Relaxed structures from a DFT study of these cases:
- a Si dangling bond (backed by two O and one Si) with P in place of the Si near the interface of SiO2 on Si0.75Ge0.25(110) strained to Si
- a Si dangling bond (backed by two O and one Si) near the interface of SiO2 on Si0.75Ge0.25(110) strained to Si

They can include metastable forms and reference structures, such as a clean host or a free molecule. Learned potentials proposed many of the starting structures, and made any amorphous part.

A periodic cell (Ge24H5O73PSi127, charge -2), relaxed in r2SCAN:
230
Lattice="10.8886 0 0 0 11.5491 0 -0.1192 0.8476 31.2664" pbc="T T T"
Si 1.483 0.318 0.628
Si 7.923 2.156 0.646
Si 1.496 4.098 0.552
Si 7.96 6.069 0.627
Si 1.456 7.898 0.649
Si 2.856 6.035 0.689
Si 2.723 9.879 0.706
Si 2.888 2.203 0.78
Si 6.672 4.13 0.841
Si 6.703 8.027 0.843
Si 8.065 9.926 0.813
Si 6.623 0.207 0.857
Si 0.006 4.112 2.448
Si -0.004 0.296 2.504
Si 9.486 2.194 2.455
Si 9.485 6.018 2.461
Ge 0.006 7.946 2.561
Si 9.53 9.918 2.619
Si 4.022 6.044 2.718
Si 3.982 9.901 2.689
Si 5.341 0.243 2.786
Si 4.037 2.176 2.788
Ge 5.394 4.117 2.817
Ge 5.388 7.991 2.794
Si 1.228 0.266 4.535
Si 8.164 2.183 4.471
Si 1.273 4.161 4.488
Si 8.198 6.04 4.505
Si 6.782 0.287 4.618
Ge 2.602 2.196 4.645
Si 2.66 6.042 4.613
Si 1.284 7.929 4.606
Ge 2.633 9.892 4.631
Ge 8.179 9.895 4.608
Si 6.859 4.121 4.664
Si 6.816 7.936 4.675
Si 10.852 0.237 6.511
Ge 9.473 2.171 6.492
Ge -0.016 4.156 6.504
Si 4.082 6.037 6.501
Si 9.49 6.085 6.469
Si -0.024 7.969 6.546
Si 5.457 0.248 6.567
Ge 4.078 2.209 6.592
Si 5.475 4.144 6.562
Si 5.431 7.964 6.573
Si 4.079 9.893 6.562
Si 9.515 9.883 6.587
Ge 8.127 6.061 8.435
Ge 1.345 0.267 8.474
Si 6.795 0.262 8.496
Si 2.707 2.22 8.539
Si 8.131 2.19 8.484
Si 1.335 4.103 8.483
Si 6.778 4.102 8.495
Ge 2.719 6.049 8.478
Si 1.339 8.004 8.471
Si 6.752 8.014 8.524
Si 2.745 9.877 8.502
Si 8.156 9.898 8.508
Si 9.503 2.187 10.4
Si 0.002 4.08 10.418
Si 4.088 6.093 10.444
Ge 9.565 6.068 10.415
Si 0.037 8.024 10.441
Si 9.532 9.903 10.416
Si -0.017 11.824 10.446
Si 4.021 2.2 10.467
Ge 5.422 4.123 10.463
Si 5.438 7.991 10.482
Si 4.043 9.866 10.46
Ge 5.418 11.816 10.453
Si 8.151 2.192 12.333
Si 2.698 2.189 12.405
Si 1.335 4.108 12.36
Si 6.798 4.099 12.417
Ge 2.693 6.07 12.368
Ge 8.152 6.059 12.401
Si 1.316 8.021 12.409
Si 6.753 7.993 12.433
Si 2.726 9.892 12.418
Ge 8.175 9.9 12.394
Si 1.365 11.806 12.364
Si 6.788 11.842 12.413
Si 4.084 2.18 14.322
Ge 9.549 2.219 14.265
Si 5.453 4.084 14.343
Si 0.031 4.16 14.309
Ge 4.119 6.074 14.34
Si 9.555 6.071 14.312
Si 5.439 11.823 14.347
Si -0.008 7.989 14.353
Si 5.441 8.045 14.394
Si 4.041 9.926 14.4
Si 9.505 9.872 14.383
Ge 0.044 11.777 14.364
Si 1.476 4.109 16.167
Ge 8.12 6.075 16.221
Si 2.794 2.176 16.276
Ge 8.226 2.196 16.287
Si 6.779 4.106 16.275
Si 2.741 6.047 16.279
Si 8.112 9.906 16.279
Si 6.775 11.82 16.284
Ge 1.313 7.986 16.39
Si 6.718 8.029 16.386
Si 2.733 9.925 16.392
Si 1.379 11.85 16.354
Si 0.206 4.213 18.08
Si 9.547 5.961 18.09
Si 4.13 2.188 18.22
Si 9.7 2.331 18.185
Si 5.462 4.116 18.231
Si 4.055 6.003 18.204
Si 9.445 9.953 18.189
Si 5.456 11.792 18.229
Si 5.32 7.953 18.345
Si -0.016 11.806 18.261
Si 10.733 7.976 18.351
Si 4.007 9.962 18.392
H 3.221 2.187 19.41
O 8.65 2.741 19.401
O 8.628 5.497 19.394
O 1.042 4.407 19.521
O 6.4 4.106 19.605
O 3.152 6.013 19.593
O 8.548 10.12 19.579
O 6.434 11.741 19.568
O 0.844 11.546 19.658
O 6.138 7.677 19.783
O 3.125 10.22 19.796
Si 7.979 4.116 19.937
Si 1.927 5.406 20.432
Si 7.439 10.865 20.469
Si 1.762 10.599 20.587
P 0.108 7.928 20.668
O 1.051 6.649 21.025
O 1.054 9.199 21.047
Si 6.142 8.186 21.305
O 6.667 9.717 21.319
O 8.264 4.096 21.508
O 8.1 11.889 21.538
O 2.485 4.587 21.707
O 4.663 8.197 21.989
O 1.935 11.402 21.983
O 7.023 7.21 22.277
O 3.033 2.119 22.535
O 4.936 3.963 22.575
Si 3.332 3.701 22.727
Si 7.692 0.822 23.022
O 6.595 1.999 23.019
Si 8.726 4.583 22.951
O 9.209 6.137 23.015
Si 2.074 0.969 23.145
O 9.965 3.696 23.466
Si 8.136 7.271 23.467
Si 6.076 3.408 23.6
Si 4.48 8.322 23.591
O 8.453 8.868 23.648
O 0.688 1.642 23.653
O 9.013 1.26 23.82
O 7.363 4.366 23.828
O 7.009 11.146 23.794
O 3.263 9.302 23.955
H 0.457 9.577 24.096
Si 10.203 2.272 24.2
O 4.12 6.856 24.201
O 5.856 8.885 24.249
O 2.923 4.032 24.269
Si 7.253 9.692 24.41
O 2.712 11.785 24.449
O 0.844 9.92 24.904
O 5.336 3.265 25.044
O 7.828 6.849 25.024
Si 2.427 10.264 24.955
Si 3.888 3.79 25.558
Si 3.598 6.692 25.732
O 10.133 2.529 25.804
O 1.997 6.941 25.814
O 7.622 9.908 25.969
O 10.272 7.134 26.114
O 9.042 4.868 26.32
O 3.999 5.23 26.3
Si 8.796 6.468 26.273
O 3.258 2.674 26.519
O 2.885 10.05 26.496
H 6.694 12.238 26.478
O 4.35 7.843 26.566
Si 0.798 7.05 26.894
Si 9.455 3.44 26.963
Si 6.789 10.872 26.991
O 5.328 10.249 27.169
Si 4.072 9.271 27.278
O 8.126 2.787 27.628
O 8.109 7.033 27.617
O 1.359 1.319 27.784
Si 2.64 2.283 27.949
O 0.886 5.778 27.869
O 1.02 8.322 27.85
O 10.469 3.613 28.212
O 7.486 10.865 28.446
O 9.863 12.027 28.552
O 2.172 3.644 28.696
O 9.694 9.425 28.705
O 3.728 1.482 28.842
Si 0.796 4.489 28.816
O 3.849 8.888 28.834
O 7.365 4.946 28.899
Si 7.439 3.347 28.992
Si 7.404 6.545 28.984
Si 0.374 9.183 29.04
Si 0.538 12.128 28.962
O 5.914 2.834 29.059
O 5.895 7.137 29.06
O 1.121 10.621 29.105
Si 8.94 10.804 29.103
Si 4.753 7.986 29.847
Si 4.789 2.063 29.92
O 8.291 2.909 30.306
O 8.296 6.98 30.274
O 0.668 1.336 30.385
O 0.559 4.889 30.36
O 0.51 8.501 30.492
O 3.763 6.983 30.643
O 8.86 10.893 30.703
O 5.513 0.905 30.779
O 5.517 8.996 30.845
H 3.532 10.745 30.819
O 3.978 3.054 30.902
H 5.585 5.021 30.983

A periodic cell (Ge24H5O73PSi127), relaxed in r2SCAN:
230
Lattice="10.8886 0 0 0 11.5491 0 -0.1192 0.8476 31.2664" pbc="T T T"
Si 1.512 4.105 0.544
Si 1.494 0.329 0.618
Si 7.935 2.166 0.631
Si 7.969 6.084 0.624
Si 2.866 6.046 0.675
Si 1.466 7.906 0.653
Si 2.728 9.889 0.703
Si 2.901 2.209 0.771
Si 6.686 4.14 0.833
Si 6.713 8.041 0.837
Si 8.077 9.939 0.804
Si 6.636 0.22 0.85
Si 0.007 0.309 2.506
Si 9.498 2.208 2.453
Si 0.023 4.126 2.454
Si 9.498 6.03 2.46
Ge 0.018 7.956 2.57
Si 9.543 9.93 2.618
Si 4.032 6.053 2.709
Si 3.992 9.91 2.691
Si 5.351 0.253 2.781
Si 4.048 2.187 2.786
Ge 5.407 4.128 2.808
Ge 5.399 8 2.79
Si 1.242 0.275 4.542
Si 8.164 2.198 4.464
Si 1.288 4.164 4.489
Si 8.204 6.048 4.491
Si 6.788 0.294 4.616
Ge 2.617 2.204 4.645
Si 2.671 6.051 4.601
Si 1.302 7.948 4.609
Ge 2.648 9.906 4.634
Ge 8.188 9.908 4.6
Si 6.859 4.133 4.657
Si 6.827 7.95 4.668
Si 10.854 0.249 6.509
Ge 9.469 2.174 6.479
Ge -0.017 4.154 6.495
Si 4.083 6.046 6.504
Si 9.499 6.091 6.465
Si 5.461 0.261 6.56
Ge 4.079 2.212 6.592
Si 5.473 4.148 6.556
Si -0.023 7.983 6.55
Si 5.437 7.975 6.568
Si 4.084 9.902 6.561
Si 9.515 9.893 6.579
Ge 8.128 6.065 8.425
Ge 1.348 0.271 8.472
Si 6.794 0.269 8.491
Si 2.705 2.224 8.534
Si 8.129 2.193 8.468
Si 1.337 4.11 8.482
Si 6.778 4.106 8.494
Ge 2.72 6.053 8.474
Si 1.34 7.999 8.478
Si 6.753 8.008 8.523
Si 2.741 9.877 8.501
Si 8.15 9.901 8.499
Si 9.492 2.19 10.395
Si -0.007 4.088 10.414
Si 4.08 6.087 10.431
Ge 9.547 6.065 10.403
Si 0.022 8.022 10.436
Si 9.518 9.903 10.417
Si -0.03 11.823 10.441
Ge 5.41 11.818 10.449
Si 4.016 2.205 10.469
Ge 5.421 4.128 10.462
Si 5.433 7.989 10.478
Si 4.039 9.866 10.47
Si 8.138 2.195 12.325
Si 2.688 2.19 12.403
Si 1.324 4.104 12.359
Si 6.787 4.097 12.419
Ge 2.682 6.067 12.356
Ge 8.14 6.055 12.391
Si 1.313 8.022 12.414
Si 6.749 7.994 12.435
Si 2.713 9.903 12.42
Ge 8.167 9.902 12.391
Si 1.349 11.809 12.364
Si 6.78 11.837 12.407
Si 4.066 2.175 14.315
Ge 9.525 2.22 14.257
Si 5.436 4.077 14.343
Si 0.014 4.155 14.307
Ge 4.104 6.068 14.337
Si 9.535 6.067 14.317
Si 5.429 11.826 14.335
Si -0.022 7.983 14.364
Si 5.43 8.035 14.393
Si 4.036 9.922 14.393
Si 9.492 9.867 14.38
Ge 0.021 11.784 14.354
Si 1.459 4.105 16.171
Ge 8.095 6.067 16.216
Si 2.777 2.171 16.269
Ge 8.211 2.197 16.28
Si 6.752 4.099 16.285
Si 2.728 6.043 16.268
Si 8.094 9.902 16.273
Si 1.358 11.847 16.343
Si 6.769 11.825 16.271
Ge 1.296 7.974 16.389
Si 6.698 8.022 16.385
Si 2.712 9.918 16.379
Si 0.187 4.213 18.088
Si 9.522 5.959 18.089
Si 4.11 2.181 18.22
Si 9.678 2.327 18.192
Si 5.438 4.112 18.249
Si 4.037 6.001 18.205
Si 9.419 9.953 18.193
Si 5.453 11.8 18.223
Si 10.704 7.974 18.342
Si -0.037 11.8 18.265
Si 5.301 7.948 18.36
Si 4.008 9.968 18.378
H 3.184 2.169 19.394
O 8.617 2.744 19.387
O 8.589 5.498 19.375
O 1.026 4.399 19.518
O 6.375 4.101 19.615
O 3.099 6.032 19.562
O 8.523 10.116 19.573
O 0.838 11.536 19.64
O 6.431 11.747 19.55
O 6.114 7.679 19.791
O 3.123 10.243 19.759
Si 7.957 4.117 19.946
Si 1.908 5.403 20.437
Si 7.422 10.871 20.476
Si 1.77 10.608 20.581
P 0.116 7.942 20.667
O 1.02 6.642 21.02
O 1.097 9.184 21.004
Si 6.116 8.194 21.319
O 6.638 9.726 21.309
O 8.274 4.103 21.505
O 8.085 11.9 21.53
O 2.486 4.591 21.697
O 4.634 8.211 21.992
O 1.959 11.421 21.956
O 7 7.218 22.283
O 3.036 2.127 22.533
O 4.931 3.981 22.574
Si 3.331 3.707 22.731
Si 7.685 0.839 23.019
O 6.589 2.018 23.005
Si 8.725 4.598 22.953
O 9.196 6.157 23
Si 2.071 0.975 23.137
O 9.967 3.718 23.468
Si 8.121 7.283 23.469
O 0.684 1.659 23.623
Si 6.071 3.423 23.598
Si 4.453 8.336 23.598
O 8.428 8.879 23.646
O 9.006 1.285 23.808
O 7.359 4.383 23.822
O 7 11.165 23.789
O 3.221 9.293 23.97
Si 10.206 2.285 24.188
O 4.114 6.864 24.208
O 5.832 8.91 24.243
O 2.917 4.042 24.271
Si 7.234 9.71 24.407
O 2.701 11.796 24.446
H 0.381 9.231 24.824
O 0.8 10.093 24.807
O 5.332 3.279 25.043
O 7.843 6.858 25.032
Si 2.4 10.283 24.957
Si 3.885 3.802 25.559
Si 3.607 6.705 25.743
O 10.144 2.536 25.796
O 2.005 6.972 25.84
O 7.605 9.921 25.967
O 10.296 7.171 26.12
O 9.085 4.89 26.326
O 3.992 5.239 26.308
Si 8.818 6.486 26.274
O 3.258 2.688 26.527
O 2.869 10.034 26.494
H 6.7 12.262 26.485
O 4.371 7.851 26.576
Si 0.811 7.046 26.926
Si 9.472 3.447 26.954
Si 6.781 10.892 26.989
O 5.313 10.284 27.169
Si 4.074 9.283 27.272
O 8.133 2.81 27.616
O 8.138 7.045 27.625
O 1.371 1.318 27.796
O 0.886 5.767 27.884
O 1.022 8.316 27.89
Si 2.649 2.287 27.955
O 10.477 3.598 28.218
O 7.48 10.873 28.448
O 9.864 12.036 28.55
O 2.178 3.637 28.725
O 9.69 9.432 28.709
Si 0.797 4.474 28.826
O 3.859 8.901 28.836
O 3.739 1.49 28.851
O 7.378 4.961 28.919
Si 7.455 3.362 28.983
Si 7.427 6.56 28.985
Si 0.537 12.134 28.965
O 5.933 2.844 29.069
O 5.922 7.16 29.074
Si 0.365 9.191 29.06
O 1.115 10.627 29.133
Si 8.936 10.815 29.094
Si 4.767 8.004 29.841
Si 4.806 2.07 29.917
O 8.31 2.92 30.302
O 8.32 6.991 30.283
O 0.656 1.343 30.395
O 0.552 4.882 30.373
O 0.484 8.519 30.524
O 3.783 6.995 30.645
O 8.868 10.908 30.701
O 5.524 0.911 30.784
H 3.556 10.753 30.831
O 4.007 3.06 30.918
O 5.516 9.014 30.857
H 5.589 5.036 30.984

A periodic cell (Ge24H5O73PSi127), relaxed in r2SCAN:
230
Lattice="10.8886 0 0 0 11.5491 0 -0.1192 0.8476 31.2664" pbc="T T T"
Si 1.508 4.106 0.542
Si 1.494 0.33 0.619
Si 7.933 2.164 0.636
Si 7.967 6.083 0.623
Si 1.465 7.907 0.644
Si 2.863 6.045 0.679
Si 2.727 9.889 0.702
Si 2.898 2.212 0.772
Si 6.684 4.14 0.834
Si 6.711 8.04 0.836
Si 8.075 9.939 0.803
Si 6.631 0.219 0.852
Si 0.006 0.308 2.506
Si 9.496 2.207 2.456
Si 0.02 4.126 2.453
Si 9.495 6.03 2.458
Ge 0.016 7.957 2.564
Si 9.54 9.93 2.618
Si 4.031 6.053 2.711
Si 3.99 9.91 2.692
Si 5.348 0.253 2.783
Si 4.046 2.188 2.787
Ge 5.405 4.128 2.809
Ge 5.397 8 2.79
Si 1.24 0.275 4.542
Si 8.162 2.198 4.466
Si 1.286 4.164 4.488
Si 8.203 6.048 4.491
Si 6.786 0.294 4.617
Ge 2.615 2.204 4.646
Si 2.669 6.051 4.602
Si 1.299 7.948 4.606
Ge 2.646 9.905 4.634
Ge 8.186 9.909 4.601
Si 6.858 4.134 4.658
Si 6.826 7.951 4.668
Si 10.853 0.249 6.51
Ge 9.468 2.174 6.48
Ge -0.018 4.154 6.495
Si 4.082 6.047 6.504
Si 9.498 6.091 6.464
Si -0.024 7.983 6.548
Si 5.459 0.261 6.561
Ge 4.077 2.212 6.592
Si 5.472 4.148 6.556
Si 5.436 7.975 6.568
Si 4.083 9.902 6.562
Si 9.514 9.894 6.579
Ge 8.127 6.065 8.425
Ge 1.347 0.271 8.472
Si 6.793 0.269 8.492
Si 2.705 2.224 8.534
Si 8.128 2.193 8.469
Si 1.337 4.11 8.482
Si 6.777 4.106 8.494
Ge 2.72 6.053 8.474
Si 1.339 7.999 8.477
Si 6.751 8.009 8.523
Si 2.74 9.878 8.501
Si 8.149 9.901 8.499
Si 9.492 2.19 10.395
Si -0.008 4.089 10.414
Si 4.079 6.088 10.432
Ge 9.547 6.065 10.402
Si 0.022 8.022 10.435
Si 9.517 9.903 10.416
Si -0.03 11.823 10.441
Ge 5.409 11.818 10.449
Si 4.015 2.205 10.47
Ge 5.421 4.128 10.463
Si 5.433 7.989 10.478
Si 4.039 9.866 10.471
Si 8.138 2.195 12.326
Si 2.687 2.191 12.403
Si 1.323 4.103 12.359
Si 6.787 4.097 12.419
Ge 2.681 6.066 12.357
Ge 8.14 6.056 12.391
Si 1.313 8.023 12.413
Si 6.749 7.995 12.435
Si 2.712 9.903 12.421
Ge 8.167 9.902 12.39
Si 1.349 11.81 12.364
Si 6.78 11.837 12.408
Si 4.066 2.175 14.316
Ge 9.524 2.219 14.259
Si 5.437 4.078 14.344
Si 0.013 4.155 14.308
Ge 4.105 6.068 14.336
Si 9.535 6.067 14.317
Si 5.429 11.826 14.336
Si -0.022 7.983 14.364
Si 5.43 8.035 14.393
Si 4.037 9.922 14.394
Si 9.492 9.868 14.38
Ge 0.021 11.784 14.354
Si 1.46 4.105 16.17
Ge 8.095 6.067 16.216
Si 2.779 2.171 16.27
Ge 8.21 2.195 16.281
Si 6.753 4.1 16.285
Si 2.731 6.043 16.268
Si 8.094 9.902 16.273
Si 1.359 11.848 16.344
Si 6.765 11.824 16.274
Ge 1.3 7.974 16.387
Si 6.698 8.022 16.384
Si 2.714 9.919 16.382
Si 0.188 4.213 18.088
Si 9.523 5.959 18.087
Si 4.111 2.183 18.222
Si 9.678 2.328 18.191
Si 5.441 4.112 18.25
Si 4.039 6 18.205
Si 9.42 9.954 18.191
Si 5.449 11.798 18.229
Si 10.707 7.975 18.338
Si -0.037 11.802 18.264
Si 5.303 7.948 18.361
Si 4.004 9.965 18.387
H 3.183 2.174 19.395
O 8.619 2.744 19.387
O 8.591 5.5 19.374
O 1.025 4.4 19.518
O 6.378 4.102 19.616
O 3.102 6.029 19.562
O 8.527 10.116 19.572
O 0.836 11.537 19.643
O 6.434 11.749 19.551
O 6.123 7.678 19.787
O 3.11 10.228 19.768
Si 7.96 4.119 19.947
Si 1.91 5.402 20.436
Si 7.426 10.871 20.474
Si 1.759 10.605 20.586
P 0.108 7.933 20.662
O 1.026 6.644 21.018
O 1.067 9.191 21.025
Si 6.126 8.191 21.316
O 6.642 9.725 21.306
O 8.28 4.106 21.503
O 8.094 11.896 21.529
O 2.488 4.589 21.696
O 4.645 8.203 21.988
O 1.936 11.411 21.97
O 7.014 7.218 22.278
O 3.032 2.122 22.525
O 4.934 3.972 22.568
Si 3.333 3.703 22.728
Si 7.691 0.835 23.019
O 6.598 2.015 23.003
Si 8.729 4.597 22.954
O 9.204 6.154 23.007
Si 2.074 0.975 23.142
O 9.968 3.71 23.467
Si 8.128 7.282 23.471
O 0.686 1.651 23.637
Si 6.075 3.419 23.595
Si 4.465 8.331 23.595
O 8.44 8.88 23.644
O 9.015 1.273 23.808
O 7.36 4.381 23.818
O 7.005 11.159 23.786
O 3.239 9.302 23.955
Si 10.206 2.282 24.195
O 4.119 6.863 24.205
O 5.844 8.903 24.24
H 0.428 9.555 24.154
O 2.922 4.035 24.268
Si 7.243 9.707 24.41
O 2.707 11.787 24.442
O 0.832 9.942 24.933
O 5.336 3.271 25.038
O 7.832 6.858 25.029
Si 2.417 10.27 24.962
Si 3.891 3.799 25.557
Si 3.604 6.701 25.739
O 10.139 2.534 25.8
O 2.004 6.953 25.827
O 7.611 9.922 25.968
O 10.281 7.147 26.119
O 9.051 4.878 26.319
O 4.004 5.236 26.301
Si 8.806 6.478 26.273
O 3.262 2.686 26.525
O 2.889 10.06 26.499
H 6.688 12.255 26.483
O 4.36 7.852 26.572
Si 0.805 7.061 26.903
Si 9.465 3.448 26.956
Si 6.785 10.888 26.994
O 5.328 10.263 27.189
Si 4.075 9.281 27.279
O 8.135 2.798 27.627
O 8.122 7.041 27.622
O 1.369 1.328 27.795
O 0.889 5.792 27.884
O 1.026 8.33 27.867
Si 2.647 2.297 27.954
O 10.476 3.618 28.211
O 7.487 10.882 28.45
O 9.868 12.041 28.554
O 2.177 3.651 28.715
O 9.694 9.435 28.711
Si 0.798 4.495 28.816
O 3.85 8.893 28.84
O 3.733 1.497 28.854
O 7.38 4.956 28.925
Si 7.456 3.357 28.99
Si 7.421 6.556 28.986
Si 0.372 9.194 29.046
Si 0.541 12.138 28.965
O 5.933 2.842 29.074
O 5.914 7.151 29.076
O 1.121 10.632 29.128
Si 8.943 10.818 29.096
Si 4.763 7.998 29.844
Si 4.802 2.073 29.92
O 8.31 2.915 30.309
O 8.314 6.991 30.282
O 0.661 1.346 30.395
O 0.554 4.888 30.369
O 0.498 8.518 30.508
O 3.782 6.99 30.652
O 8.871 10.91 30.704
O 5.517 0.912 30.788
H 3.557 10.754 30.833
O 4.004 3.065 30.92
O 5.513 9.011 30.856
H 5.587 5.034 30.987

A periodic cell (Ge24H5O73PSi127, charge +1, net moment 1 μB), relaxed in r2SCAN:
230
Lattice="10.8886 0 0 0 11.5491 0 -0.1192 0.8476 31.2664" pbc="T T T"
Si 1.514 4.102 0.541
Si 1.498 0.328 0.613
Si 7.939 2.162 0.628
Si 7.973 6.082 0.623
Si 1.469 7.904 0.65
Si 2.871 6.041 0.674
Si 2.732 9.885 0.699
Si 2.907 2.207 0.768
Si 6.689 4.139 0.832
Si 6.715 8.041 0.837
Si 8.081 9.938 0.802
Si 6.636 0.219 0.852
Si 0.013 0.304 2.505
Si 9.501 2.207 2.452
Si 0.028 4.122 2.453
Si 9.5 6.03 2.461
Ge 0.023 7.952 2.57
Si 9.545 9.929 2.618
Si 4.036 6.053 2.71
Si 3.991 9.91 2.691
Si 5.354 0.249 2.784
Si 4.049 2.188 2.787
Ge 5.413 4.123 2.808
Ge 5.404 7.996 2.793
Si 1.243 0.276 4.541
Si 8.169 2.193 4.461
Si 1.289 4.166 4.487
Si 8.21 6.043 4.49
Si 6.788 0.294 4.619
Ge 2.622 2.199 4.649
Si 2.677 6.047 4.602
Si 1.302 7.948 4.609
Ge 2.654 9.9 4.638
Ge 8.194 9.904 4.601
Si 6.861 4.135 4.662
Si 6.829 7.952 4.673
Si 10.86 0.242 6.512
Ge 9.47 2.176 6.479
Ge -0.011 4.147 6.496
Si 4.083 6.048 6.508
Si 9.501 6.093 6.466
Si 5.466 0.256 6.565
Ge 4.079 2.213 6.596
Si 5.477 4.144 6.559
Si -0.017 7.977 6.553
Si 5.443 7.97 6.575
Si 4.085 9.904 6.568
Si 9.515 9.894 6.583
Ge 8.136 6.058 8.428
Ge 1.345 0.275 8.478
Si 6.794 0.271 8.497
Si 2.711 2.219 8.54
Si 8.136 2.187 8.472
Si 1.337 4.113 8.487
Si 6.779 4.107 8.499
Ge 2.725 6.049 8.479
Si 1.339 8.001 8.487
Si 6.754 8.011 8.531
Si 2.744 9.873 8.508
Si 8.156 9.896 8.506
Si 9.493 2.192 10.402
Si -0.003 4.083 10.421
Si 4.08 6.09 10.439
Ge 9.547 6.067 10.412
Si 0.026 8.017 10.446
Si 9.517 9.905 10.428
Si 4.016 2.207 10.478
Ge 5.427 4.122 10.469
Si 5.438 7.985 10.487
Si 4.037 9.87 10.48
Si -0.025 11.819 10.451
Ge 5.416 11.812 10.457
Si 8.141 2.192 12.334
Si 2.693 2.187 12.414
Si 1.325 4.106 12.368
Si 6.786 4.1 12.43
Ge 2.687 6.062 12.366
Ge 8.143 6.052 12.399
Si 1.314 8.024 12.425
Si 6.749 7.998 12.447
Si 2.716 9.899 12.434
Ge 8.169 9.899 12.402
Si 1.349 11.812 12.376
Si 6.779 11.841 12.419
Si 4.066 2.176 14.329
Ge 9.523 2.223 14.268
Si 0.016 4.153 14.317
Ge 4.104 6.069 14.349
Si 9.534 6.069 14.327
Si 5.431 11.823 14.348
Si 5.439 4.075 14.357
Si -0.019 7.981 14.374
Si 5.433 8.031 14.406
Si 4.037 9.922 14.407
Si 9.492 9.87 14.393
Ge 0.023 11.783 14.368
Si 1.458 4.107 16.182
Ge 8.095 6.066 16.225
Si 2.779 2.171 16.283
Ge 8.214 2.195 16.292
Si 6.752 4.101 16.299
Si 2.729 6.043 16.279
Si 8.095 9.9 16.284
Si 6.769 11.826 16.282
Ge 1.295 7.976 16.402
Si 6.699 8.022 16.398
Si 2.713 9.918 16.391
Si 1.358 11.849 16.357
Si 0.187 4.213 18.103
Si 9.522 5.961 18.101
Si 4.111 2.181 18.235
Si 9.678 2.329 18.206
Si 4.036 6.003 18.218
Si 9.419 9.954 18.207
Si 5.455 11.799 18.236
Si 5.437 4.112 18.266
Si -0.037 11.8 18.28
Si 5.302 7.948 18.375
Si 10.703 7.974 18.352
Si 4.009 9.968 18.391
H 3.181 2.166 19.404
O 8.609 2.747 19.389
O 8.581 5.5 19.377
O 1.027 4.402 19.528
O 6.373 4.104 19.629
O 3.094 6.036 19.568
O 8.523 10.112 19.583
O 0.84 11.532 19.65
O 6.439 11.748 19.553
O 6.116 7.681 19.799
O 3.122 10.241 19.766
Si 7.956 4.12 19.96
Si 1.911 5.402 20.452
Si 7.425 10.872 20.488
Si 1.774 10.61 20.596
P 0.124 7.944 20.683
O 1.021 6.643 21.031
O 1.101 9.182 21.015
Si 6.116 8.195 21.332
O 6.635 9.728 21.314
O 8.288 4.107 21.511
O 8.091 11.902 21.535
O 2.493 4.59 21.705
O 4.633 8.211 21.997
O 1.965 11.424 21.965
O 7.003 7.219 22.289
O 3.046 2.127 22.538
O 4.938 3.985 22.58
Si 3.34 3.707 22.741
Si 7.693 0.844 23.027
O 6.599 2.023 23.008
Si 8.734 4.603 22.963
O 9.202 6.163 23.006
Si 2.08 0.979 23.148
O 9.976 3.723 23.477
Si 8.123 7.286 23.477
O 0.694 1.665 23.629
Si 6.079 3.426 23.605
Si 4.453 8.338 23.606
O 8.428 8.882 23.653
O 9.017 1.288 23.809
O 7.366 4.388 23.827
O 7.006 11.169 23.795
O 3.218 9.291 23.976
Si 10.215 2.288 24.193
O 4.121 6.865 24.215
O 5.832 8.916 24.245
O 2.925 4.042 24.28
Si 7.234 9.714 24.414
O 2.709 11.797 24.454
H 0.375 9.243 24.836
O 0.8 10.102 24.814
O 5.342 3.281 25.05
O 7.845 6.859 25.039
Si 2.4 10.284 24.963
Si 3.895 3.803 25.567
Si 3.614 6.705 25.75
O 10.152 2.535 25.801
O 2.012 6.971 25.847
O 7.6 9.923 25.975
O 10.301 7.17 26.125
O 9.088 4.889 26.331
O 4 5.239 26.317
Si 8.823 6.484 26.277
O 3.268 2.688 26.536
O 2.868 10.033 26.501
H 6.695 12.266 26.492
O 4.377 7.852 26.584
Si 0.816 7.044 26.929
Si 9.477 3.447 26.955
Si 6.777 10.896 26.996
O 5.311 10.287 27.187
Si 4.075 9.284 27.277
O 8.137 2.809 27.619
O 8.145 7.043 27.631
O 1.377 1.315 27.799
O 0.891 5.768 27.892
O 1.023 8.315 27.894
Si 2.653 2.286 27.958
O 10.479 3.596 28.223
O 7.48 10.878 28.455
O 9.867 12.036 28.551
O 2.18 3.632 28.736
O 9.689 9.431 28.719
Si 0.799 4.472 28.827
O 3.856 8.898 28.843
O 3.739 1.487 28.861
O 7.384 4.96 28.936
Si 7.462 3.36 28.984
Si 7.432 6.559 28.987
Si 0.54 12.132 28.964
O 5.94 2.84 29.077
O 5.927 7.158 29.082
Si 0.365 9.189 29.062
O 1.116 10.625 29.145
Si 8.937 10.818 29.094
Si 4.769 8.001 29.84
Si 4.811 2.067 29.918
O 8.316 2.916 30.306
O 8.323 6.994 30.289
O 0.657 1.341 30.397
O 0.553 4.878 30.377
O 0.486 8.514 30.527
O 3.788 6.99 30.651
O 8.872 10.915 30.705
O 5.524 0.906 30.791
H 3.566 10.752 30.834
O 4.018 3.059 30.927
O 5.513 9.009 30.865
H 5.587 5.032 30.99
